Relaxed surfaces of MnAl2O4 (Fd-3m)

Miller indices refer to the conventional cell with roughly a = 8.2 Å. A slab's termination, or an adsorbate's site, needn't be the most stable one. Unless it was free, the lattice is the bulk crystal's, which may come from another functional.

A (100) slab (40 Al, 20 Mn and 80 O atoms), relaxed in r2SCAN+rVV10+U with the first 54 atoms held:
140
Lattice="5.793 0 0 0 11.586 0 0 0 34.7614" pbc="T T F"
O 1.639 4.345 14.174
O 4.154 4.345 14.174
O 1.639 10.138 14.174
O 4.154 10.138 14.174
Al 2.897 0 14.308
Al 2.897 2.897 14.308
Al 2.897 5.793 14.308
Al 2.897 8.69 14.308
O 1.639 1.448 14.443
O 4.154 1.448 14.443
O 1.639 7.241 14.443
O 4.154 7.241 14.443
Mn 0 4.345 15.333
Mn 0 10.138 15.333
O 2.897 0.191 16.222
O 2.897 2.706 16.222
O 2.897 5.984 16.222
O 2.897 8.499 16.222
Al 1.448 1.448 16.357
Al 4.345 1.448 16.357
Al 1.448 7.241 16.357
Al 4.345 7.241 16.357
O 0 0.191 16.492
O 0 2.706 16.492
O 0 5.984 16.492
O 0 8.499 16.492
Mn 2.897 4.345 17.381
Mn 2.897 10.138 17.381
O 1.257 1.448 18.27
O 4.536 1.448 18.27
O 1.257 7.241 18.27
O 4.536 7.241 18.27
Al 0 0 18.405
Al 0 2.897 18.405
Al 0 5.793 18.405
Al 0 8.69 18.405
O 1.257 4.345 18.54
O 4.536 4.345 18.54
O 1.257 10.138 18.54
O 4.536 10.138 18.54
Mn 2.897 1.448 19.429
Mn 2.897 7.241 19.429
O 0 3.087 20.318
O 0 5.602 20.318
O 0 8.88 20.318
O 0 11.395 20.318
Al 1.448 4.345 20.453
Al 4.345 4.345 20.453
Al 1.448 10.138 20.453
Al 4.345 10.138 20.453
O 2.897 3.087 20.588
O 2.897 5.602 20.588
O 2.897 8.88 20.588
O 2.897 11.395 20.588
Mn 0.534 10.249 7.501
O 1.939 11.577 7.638
O 3 2.467 8.048
O 2.901 6.076 8.068
O 2.87 8.457 8.059
O 0.097 2.604 8.236
O 5.775 8.524 8.241
Al 1.533 1.557 8.276
O 0.001 6.073 8.288
Al 1.497 7.21 8.333
Al 4.291 7.231 8.319
O 4.986 11.524 8.315
Al 4.456 1.603 8.385
Mn 3.03 10.277 8.918
Mn 2.93 4.335 8.962
O 1.218 1.346 10.064
Al 0.005 5.766 10.146
O 4.561 1.517 10.208
Al 0.044 2.94 10.235
O 1.235 7.265 10.16
O 4.552 7.265 10.153
O 1.318 4.315 10.304
O 4.538 4.326 10.3
Al 5.783 8.695 10.255
O 1.224 10.156 10.259
Al 5.687 11.532 10.265
O 4.453 10.096 10.413
Mn 2.843 1.444 11.272
Mn 2.897 7.248 11.266
O 0.037 3.093 12.122
O 0.013 5.583 12.092
O 0.016 8.89 12.149
O 5.781 11.385 12.139
Al 4.355 4.346 12.239
Al 1.471 4.356 12.245
Al 1.448 10.138 12.249
Al 4.326 10.115 12.283
O 2.91 3.085 12.395
O 2.909 5.596 12.394
O 2.883 8.88 12.414
O 2.883 11.395 12.402
Mn 5.792 1.453 13.287
Mn 0.002 7.215 13.269
Mn 0 1.45 21.473
Mn 0 7.24 21.473
O 1.649 4.345 22.363
O 4.144 4.345 22.363
O 1.635 10.138 22.357
O 4.157 10.138 22.357
Al 2.896 2.91 22.528
Al 2.896 5.779 22.528
Al 2.896 8.7 22.502
Al 2.896 11.575 22.502
O 1.648 1.447 22.628
O 4.145 1.447 22.629
O 1.648 7.243 22.628
O 4.145 7.243 22.629
Mn 0 4.345 23.468
Mn 0 10.138 23.501
O 2.896 0.15 24.419
O 2.896 8.54 24.419
Al 1.467 1.426 24.511
Al 4.326 1.426 24.511
O 2.896 2.684 24.477
O 2.896 6.005 24.477
Al 1.467 7.263 24.511
Al 4.326 7.263 24.511
O 0 0.211 24.643
O -0.001 2.686 24.579
O -0.001 6.004 24.579
O 0 8.478 24.643
Mn 2.896 10.138 25.768
Al -0.001 2.948 26.382
Al -0.001 5.741 26.382
O 1.253 1.529 26.491
O 4.539 1.529 26.491
O 1.253 7.16 26.491
O 4.539 7.16 26.491
Al 0 8.748 26.468
Al 0 11.528 26.468
Mn 2.896 2.896 26.59
Mn 2.896 5.793 26.591
O 1.238 4.345 26.719
O 4.554 4.345 26.719
O 1.173 10.138 26.73
O 4.619 10.138 26.73

A (210) slab (24 Al, 12 Mn and 48 O atoms), relaxed in r2SCAN+rVV10+U with the first 31 atoms held:
84
Lattice="8.1926 0 0 -4.0963 9.1596 0 0 0 24.9945" pbc="T T F"
O 1.913 8.979 10.406
O -0.135 4.64 10.527
Mn -3.072 7.786 10.804
O 3.961 1.772 11.081
O 1.913 6.593 11.201
Al 2.048 1.832 11.262
O -1.913 6.231 11.322
Al 0 6.412 11.262
O 0.135 1.892 11.443
Mn 3.072 5.038 11.72
O 0.135 8.183 11.997
O 6.279 3.845 12.117
O 1.913 3.483 12.238
Al 0 3.664 12.178
Al 2.048 8.244 12.178
O 3.961 8.304 12.359
Mn 5.12 2.29 12.636
O -0.135 5.435 12.913
O 1.913 1.097 13.033
Al 0 0.916 13.094
Al -2.048 5.496 13.094
O 6.279 0.735 13.154
O 4.231 5.556 13.275
Mn -1.024 8.702 13.552
O 0.135 2.688 13.829
O 2.183 7.509 13.949
Al 2.048 2.748 14.01
Al 4.096 7.328 14.01
O -2.183 7.147 14.07
O 3.961 2.808 14.191
Mn 1.024 5.954 14.468
Mn 5.479 0.762 7.26
O -0.583 4.552 7.307
O -2.261 8.369 7.63
O 2.391 8.304 7.671
O 4.262 3.819 7.759
Al 6.058 3.995 7.84
Mn -0.983 6.694 7.922
Al 4.151 8.445 7.957
O 0.286 0.974 8.392
Al 2.085 0.809 8.631
O 3.979 0.964 8.611
O 2.189 5.633 8.596
Mn 0.881 4.101 8.706
Al 3.931 5.379 8.77
O -2.4 5.526 8.785
O 6.043 2.949 9.331
O 3.926 7.224 9.26
O 2.179 2.559 9.4
Al 4.06 2.73 9.395
Al 1.998 7.285 9.369
O 0.115 7.395 9.526
Mn 7.19 1.388 9.899
O 2.23 0.162 10.331
O 4.231 4.384 10.268
Al -2.048 4.605 10.444
Al 0.031 9.143 10.381
O 6.014 4.746 14.833
O 3.971 9.128 14.777
O 2.194 4.403 14.905
Al 2.054 9.146 14.854
O 4.258 0.188 14.99
Al 4.146 4.567 14.974
Mn -1.011 3.235 15.455
O 4.21 6.361 15.712
O 2.165 1.925 15.812
O 6.06 1.622 15.892
Al 4.092 1.892 15.928
Al -2.093 6.422 15.996
O -0.142 6.58 15.973
Mn 0.938 0.548 16.55
O 1.77 8.222 16.51
Al -0.131 8.369 16.502
O 3.908 3.604 16.596
O -1.916 8.206 16.632
Al 2.108 3.816 16.66
O 0.334 3.587 16.889
Al -0.01 5.286 17.329
Mn 3.109 6.914 17.332
Al 6.114 0.616 17.388
O 4.323 0.756 17.509
O -1.705 5.529 17.534
O 1.79 5.398 17.627
O 7.739 0.219 17.863

A (311) slab (20 Al, 10 Mn and 40 O atoms, net moment 2 μB), relaxed in r2SCAN+rVV10+U with the first 23 atoms held:
70
Lattice="5.793 0 0 -2.8965 9.6066 0 0 0 26.1352" pbc="T T F"
O 4.345 3.7 11.008
O 0.191 8.676 11.089
O 2.706 8.676 11.089
Al 4.345 0.437 11.585
O -0.191 1.804 12.08
O 3.087 1.804 12.08
O 1.448 6.78 12.162
O -1.448 6.665 12.406
Mn 1.448 4.803 12.511
Al 4.345 3.057 12.82
Al 0 7.86 12.82
Al 2.897 7.86 12.82
Mn 1.448 1.31 13.129
O 1.448 9.055 13.234
O -1.448 8.94 13.478
O -0.191 4.309 13.559
O 3.087 4.309 13.559
Al -1.448 5.677 14.055
O 4.345 2.413 14.632
O -0.191 7.044 14.55
O 3.087 7.044 14.55
O 1.448 2.298 14.876
Mn 4.345 0.437 14.981
O -0.033 1.426 7.228
O 2.93 1.426 7.228
O -1.448 5.621 7.371
Mn 4.345 3.55 7.451
O 1.448 5.827 7.489
Mn 4.345 0.488 7.922
Al 1.448 2.104 8.022
Al -0.088 6.714 7.951
Al 2.984 6.714 7.951
O -1.448 7.922 8.169
O 1.448 8.191 8.508
O 0.198 3.493 8.696
O 2.699 3.493 8.696
Al 1.448 4.792 9.131
O 0.222 6.177 9.697
O 2.675 6.177 9.697
O 1.448 1.482 9.764
Mn -1.448 9.043 9.837
O 4.345 1.397 9.914
Al -0.01 2.607 10.339
Al 2.906 2.607 10.339
Al 1.448 7.484 10.303
Mn -1.448 5.654 10.637
O 1.448 3.77 10.834
Al -0.011 3.503 15.226
Al 2.908 3.503 15.226
Al -1.448 8.294 15.23
Mn 1.448 6.61 15.615
O 4.345 4.692 15.73
O 1.448 4.595 15.866
O -2.693 9.532 15.991
O -0.204 9.532 15.991
Al 1.448 1.322 16.527
O 0.19 2.669 17.034
O 2.707 2.669 17.034
O -1.448 7.664 17.246
Mn -1.448 5.632 17.542
Al 1.448 3.964 17.577
O 1.448 7.515 17.576
Al -0.015 8.887 17.697
Al 2.912 8.887 17.697
Mn 4.345 2.167 18.061
O 1.448 0.354 18.186
O 4.345 0.209 18.302
O 0.223 4.996 18.459
O 2.674 4.996 18.459
Al 1.448 6.21 18.888

A (111) slab (24 Al, 12 Mn and 48 O atoms), relaxed in r2SCAN+rVV10+U:
84
Lattice="5.793 0 0 0 10.0338 0 0 0 28.4699" pbc="T T F"
Al 4.345 2.553 7.327
Mn 1.448 4.28 7.778
Mn 4.345 9.172 7.985
O 4.345 1.031 8.286
O 3.047 3.236 8.35
O 5.643 3.236 8.35
O 1.448 0.836 8.546
O 0.028 8.302 8.535
O 2.869 8.302 8.535
O 4.345 5.807 8.555
O 1.448 5.983 8.557
Al 2.913 6.653 9.443
Al 5.777 6.653 9.443
Al 0.068 1.655 9.506
Al 2.828 1.655 9.506
Al 4.345 4.25 9.534
Al 1.448 9.216 9.461
O 4.345 2.493 10.357
O 1.448 7.572 10.437
O 0.177 0.142 10.625
O 2.72 0.142 10.625
O 1.448 2.323 10.61
O 3.094 5.091 10.656
O 5.596 5.091 10.656
O 4.345 7.263 10.652
Mn 1.448 4.208 11.317
Mn 4.345 9.157 11.261
Al 1.448 0.839 11.875
Al 4.345 5.848 11.883
Mn 4.345 2.518 12.402
Mn 1.448 7.514 12.414
O 0.186 1.574 13.115
O 2.71 1.574 13.115
O 3.076 6.578 13.142
O 5.614 6.578 13.142
O 1.448 9.409 13.108
O 4.345 4.389 13.154
O 1.448 4.184 13.316
O 4.345 9.193 13.274
Al 2.9 0.002 14.217
Al 5.789 0.002 14.217
Al 1.448 2.508 14.235
Al 4.345 7.525 14.235
Al 2.9 5.015 14.254
Al 5.789 5.015 14.254
O 1.448 0.833 15.155
O 4.345 5.858 15.197
O 4.345 0.627 15.316
O 3.076 8.473 15.328
O 5.614 8.473 15.328
O 0.186 3.443 15.355
O 2.711 3.443 15.355
O 1.448 5.641 15.363
Mn 4.345 2.499 16.068
Mn 1.448 7.537 16.057
Al 1.448 4.178 16.595
Al 4.345 9.203 16.588
Mn 1.448 0.809 17.153
Mn 4.345 5.894 17.21
O 0.177 4.875 17.845
O 2.72 4.875 17.845
O 4.345 7.787 17.818
O 3.094 9.96 17.814
O 5.596 9.96 17.814
O 1.448 2.694 17.86
O 1.448 7.479 18.033
O 4.345 2.524 18.113
Al 4.345 0.767 18.937
Al 0.068 3.362 18.964
Al 2.828 3.362 18.964
Al 1.448 5.835 19.01
Al 2.913 8.398 19.027
Al 5.777 8.398 19.027
O 1.448 4.181 19.925
O 0.027 6.749 19.935
O 2.869 6.749 19.935
O 1.448 9.067 19.913
O 4.345 9.243 19.915
O 3.047 1.78 20.12
O 5.643 1.78 20.12
O 4.345 3.985 20.184
Mn 4.345 5.879 20.486
Mn 1.448 0.737 20.693
Al 4.345 2.464 21.143
